Relaxed structures: Fm-3m CaS(100) on R-3m CaCN2(01-12)

6 cells of CaS(100) on 5 of CaCN2(01-12), with [01-3] along [4-3-11]; the film is strained by +2.0% and −0.2% in the plane and −0.1% along its normal. The learned potential PET-MAD placed the film on the substrate, for up to three pairs of terminations. DFT then relaxed up to 6 Å on each side of the interface, with the rest of the substrate held and the rest of the film rigid, and the same atoms of each slab alone.

The interface (35 C, 77 Ca, 70 N and 42 S atoms), relaxed in r2SCAN+rVV10:
224
Lattice="-7.3338 5.3789 0 -3.6669 -10.7578 0 0 0 51.2" pbc="T T F"
N -5.499 -9.076 6.644
N -9.165 -3.698 6.644
N -5.499 -3.697 6.644
N -1.832 -3.697 6.644
N -5.499 1.681 6.644
C -9.165 -4.857 7.008
C -5.498 -4.857 7.008
C -1.831 -4.857 7.008
C -5.498 0.521 7.008
C -1.831 0.521 7.008
Ca -7.33 -7.609 7.085
Ca -3.664 -7.609 7.085
Ca -7.33 -2.231 7.085
Ca -3.664 -2.231 7.085
Ca -7.33 3.148 7.085
N -9.164 -6.034 7.398
N -5.497 -6.034 7.398
N -9.164 -0.655 7.398
N -5.497 -0.655 7.398
N -1.83 -0.655 7.398
N -7.334 -7.792 9.486
N -3.667 -7.792 9.486
N -7.334 -2.413 9.486
N -3.667 -2.413 9.486
N -7.334 2.966 9.486
C -3.667 -8.927 9.946
Ca -9.166 -6.234 9.905
Ca -5.499 -6.234 9.905
C -7.334 -3.548 9.946
C -3.667 -3.548 9.946
Ca -9.165 -0.855 9.905
Ca -5.499 -0.855 9.905
Ca -1.832 -0.855 9.905
C -7.334 1.831 9.946
C -3.667 1.831 9.946
N -3.666 -10.062 10.408
N -7.333 -4.683 10.408
N -3.666 -4.683 10.408
N -7.333 0.696 10.408
N -3.666 0.696 10.408
N -9.167 -6.558 12.366
N -5.5 -6.558 12.366
N -9.167 -1.179 12.366
N -5.5 -1.179 12.366
N -1.833 -1.179 12.366
Ca -3.667 -10.379 12.85
C -5.5 -7.689 12.85
Ca -7.334 -5 12.85
Ca -3.667 -5 12.85
C -9.167 -2.31 12.85
C -5.5 -2.31 12.85
C -1.834 -2.31 12.85
Ca -7.334 0.379 12.85
Ca -3.667 0.379 12.85
C -5.5 3.069 12.85
N -5.5 -8.82 13.334
N -9.167 -3.441 13.334
N -5.5 -3.441 13.334
N -1.834 -3.441 13.334
N -5.5 1.938 13.334
N -3.667 -10.687 15.285
N -7.334 -5.308 15.285
N -3.667 -5.308 15.285
N -7.334 0.071 15.285
N -3.667 0.071 15.285
Ca -5.5 -9.129 15.769
C -7.334 -6.439 15.769
C -3.667 -6.439 15.769
Ca -9.167 -3.75 15.769
Ca -5.5 -3.75 15.769
Ca -1.834 -3.75 15.769
C -7.334 -1.06 15.769
C -3.667 -1.06 15.769
Ca -5.5 1.629 15.769
C -7.334 4.319 15.769
N -7.334 -7.57 16.253
N -3.667 -7.57 16.253
N -7.334 -2.191 16.253
N -3.667 -2.191 16.253
N -7.334 3.188 16.253
N -9.167 -4.058 18.204
N -5.5 -4.058 18.204
N -1.833 -4.058 18.204
N -5.5 1.321 18.204
N -1.833 1.321 18.204
Ca -7.334 -7.879 18.688
Ca -3.667 -7.879 18.688
C -9.167 -5.189 18.688
C -5.5 -5.189 18.688
C -1.834 -5.189 18.688
Ca -7.334 -2.5 18.688
Ca -3.667 -2.5 18.688
C -5.5 0.19 18.688
C -1.833 0.19 18.688
Ca -7.334 2.879 18.688
N -9.167 -6.32 19.173
N -5.5 -6.32 19.173
N -9.167 -0.941 19.173
N -5.5 -0.941 19.173
N -1.833 -0.941 19.173
N -7.34 -2.845 21.116
N -3.655 -2.78 21.138
N -7.361 2.634 21.101
N -3.628 2.634 21.107
N -3.673 -8.193 21.171
C -7.343 1.468 21.48
C -3.672 1.468 21.481
C -3.644 -3.915 21.603
Ca -5.525 -1.281 21.58
Ca -9.161 -1.241 21.566
Ca -1.825 -1.176 21.563
C -3.631 -9.322 21.656
Ca -9.158 -6.688 21.674
Ca -5.495 -6.584 21.678
C -7.373 -3.948 21.651
N -7.327 0.31 21.879
N -3.71 0.304 21.863
N -3.598 -10.452 22.142
N -3.635 -5.049 22.075
N -7.398 -5.048 22.202
N -5.5 2.074 23.846
N -8.944 -1.258 23.962
N -1.999 -1.23 23.983
N -5.47 -6.739 24.147
N -5.599 -1.35 24.181
Ca -3.84 0.307 24.241
Ca -7.263 0.451 24.288
C -1.866 -2.37 24.411
C -5.422 3.151 24.416
Ca -3.486 -5.213 24.495
C -9.278 -2.336 24.456
Ca -3.822 -10.51 24.625
C -5.636 -7.888 24.556
Ca -7.311 -4.875 24.642
C -5.405 -2.506 24.572
N -9.03 -6.481 24.927
N -5.245 -3.66 24.948
N -1.715 -3.499 24.864
N -5.786 -9.043 24.958
N -9.61 -3.397 24.961
S -2.211 -5.564 27.342
Ca -1.321 -2.878 27.341
S -5.852 1.528 27.274
Ca -3.03 -8.229 27.388
Ca -8.636 -6.507 27.448
S -0.332 -0.163 27.435
Ca -4.929 -4.457 27.549
S -7.626 -3.778 27.47
S -3.928 -1.758 27.471
Ca -2.928 0.959 27.505
S -5.816 -7.121 27.568
Ca -6.673 -1.113 27.575
Ca -2.17 -5.511 30.244
S -1.224 -2.836 30.231
Ca -5.832 1.653 30.236
S -3.057 -8.204 30.257
Ca -5.802 -7.249 30.293
S -8.602 -6.428 30.276
S -4.881 -4.548 30.315
Ca -7.67 -3.743 30.281
Ca -3.937 -1.872 30.27
S -6.747 -1.033 30.29
Ca -0.318 -0.133 30.269
S -3.055 0.82 30.288
Ca -3.066 -8.187 33.101
S -5.816 -7.291 33.101
Ca -8.566 -6.394 33.101
S -2.149 -5.498 33.101
Ca -4.9 -4.601 33.101
S -7.65 -3.705 33.101
Ca -1.233 -2.808 33.101
S -3.983 -1.912 33.101
Ca -6.733 -1.016 33.101
S -0.316 -0.119 33.101
Ca -3.066 0.777 33.101
S -5.816 1.674 33.101
S -3.066 -8.187 35.941
Ca -5.816 -7.291 35.941
S -8.566 -6.394 35.941
Ca -2.149 -5.498 35.941
S -4.9 -4.601 35.941
Ca -7.65 -3.705 35.941
S -1.233 -2.808 35.941
Ca -3.983 -1.912 35.941
S -6.733 -1.016 35.941
Ca -0.316 -0.119 35.941
S -3.066 0.777 35.941
Ca -5.816 1.674 35.941
Ca -3.066 -8.187 38.782
S -5.816 -7.291 38.782
Ca -8.566 -6.394 38.782
S -2.149 -5.498 38.782
Ca -4.9 -4.601 38.782
S -7.65 -3.705 38.782
Ca -1.233 -2.808 38.782
S -3.983 -1.912 38.782
Ca -6.733 -1.016 38.782
S -0.316 -0.119 38.782
Ca -3.066 0.777 38.782
S -5.816 1.674 38.782
S -3.065 -8.189 41.597
Ca -5.812 -7.293 41.631
S -8.566 -6.396 41.597
Ca -2.145 -5.5 41.631
S -4.899 -4.603 41.597
Ca -7.645 -3.707 41.631
S -1.232 -2.81 41.597
Ca -3.978 -1.914 41.631
S -6.732 -1.017 41.597
Ca -0.311 -0.121 41.631
S -3.065 0.776 41.597
Ca -5.812 1.671 41.631
Ca -3.06 -8.192 44.38
Ca -8.561 -6.399 44.38
Ca -4.894 -4.606 44.38
Ca -1.227 -2.813 44.38
Ca -6.727 -1.02 44.38
Ca -3.06 0.773 44.38
S -5.811 -7.294 44.463
S -2.144 -5.501 44.463
S -7.645 -3.708 44.463
S -3.978 -1.915 44.463
S -0.311 -0.122 44.463
S -5.811 1.671 44.463

The strained slab of Fm-3m CaS(100) alone (42 Ca and 42 S atoms), relaxed in r2SCAN+rVV10:
84
Lattice="-7.3338 5.3789 0 -3.6669 -10.7578 0 0 0 30.24" pbc="T T F"
S -5.809 -7.267 6.598
S -2.143 -5.473 6.598
S -7.643 -3.681 6.599
S -3.976 -1.888 6.598
S -0.309 -0.095 6.598
S -5.81 1.698 6.598
Ca -3.059 -8.165 6.682
Ca -8.557 -6.371 6.683
Ca -4.892 -4.578 6.683
Ca -1.224 -2.786 6.684
Ca -6.727 -0.992 6.684
Ca -3.058 0.8 6.683
Ca -5.812 -7.266 9.431
Ca -2.144 -5.473 9.43
Ca -7.644 -3.68 9.431
Ca -3.977 -1.888 9.43
Ca -0.312 -0.093 9.43
Ca -5.812 1.699 9.431
S -3.063 -8.162 9.462
S -8.564 -6.368 9.463
S -4.896 -4.575 9.462
S -1.229 -2.782 9.462
S -6.73 -0.99 9.463
S -3.063 0.804 9.463
Ca -3.063 -8.159 12.28
S -5.813 -7.263 12.28
Ca -8.564 -6.366 12.28
S -2.147 -5.47 12.28
Ca -4.897 -4.573 12.28
S -7.647 -3.677 12.28
Ca -1.23 -2.78 12.28
S -3.98 -1.884 12.28
Ca -6.73 -0.987 12.28
S -0.313 -0.091 12.28
Ca -3.063 0.806 12.28
S -5.813 1.702 12.28
S -3.063 -8.159 15.121
Ca -5.813 -7.263 15.121
S -8.564 -6.366 15.121
Ca -2.147 -5.47 15.121
S -4.897 -4.573 15.121
Ca -7.647 -3.677 15.121
S -1.23 -2.78 15.121
Ca -3.98 -1.884 15.121
S -6.73 -0.987 15.121
Ca -0.313 -0.091 15.121
S -3.063 0.806 15.121
Ca -5.813 1.702 15.121
Ca -3.063 -8.159 17.961
S -5.813 -7.263 17.961
Ca -8.564 -6.366 17.961
S -2.147 -5.47 17.961
Ca -4.897 -4.573 17.961
S -7.647 -3.677 17.961
Ca -1.23 -2.78 17.961
S -3.98 -1.884 17.961
Ca -6.73 -0.987 17.961
S -0.313 -0.091 17.961
Ca -3.063 0.806 17.961
S -5.813 1.702 17.961
S -3.062 -8.161 20.776
Ca -5.809 -7.265 20.811
S -8.563 -6.368 20.776
Ca -2.142 -5.472 20.811
S -4.896 -4.575 20.776
Ca -7.642 -3.679 20.811
S -1.229 -2.782 20.776
Ca -3.975 -1.886 20.811
S -6.729 -0.989 20.776
Ca -0.308 -0.093 20.811
S -3.062 0.804 20.776
Ca -5.809 1.7 20.811
Ca -3.057 -8.164 23.559
S -5.808 -7.266 23.642
Ca -8.558 -6.371 23.559
S -2.141 -5.473 23.642
Ca -4.891 -4.578 23.559
S -7.642 -3.68 23.642
Ca -1.224 -2.785 23.559
S -3.975 -1.887 23.642
Ca -6.724 -0.992 23.559
S -0.308 -0.094 23.642
Ca -3.057 0.801 23.559
S -5.808 1.699 23.642
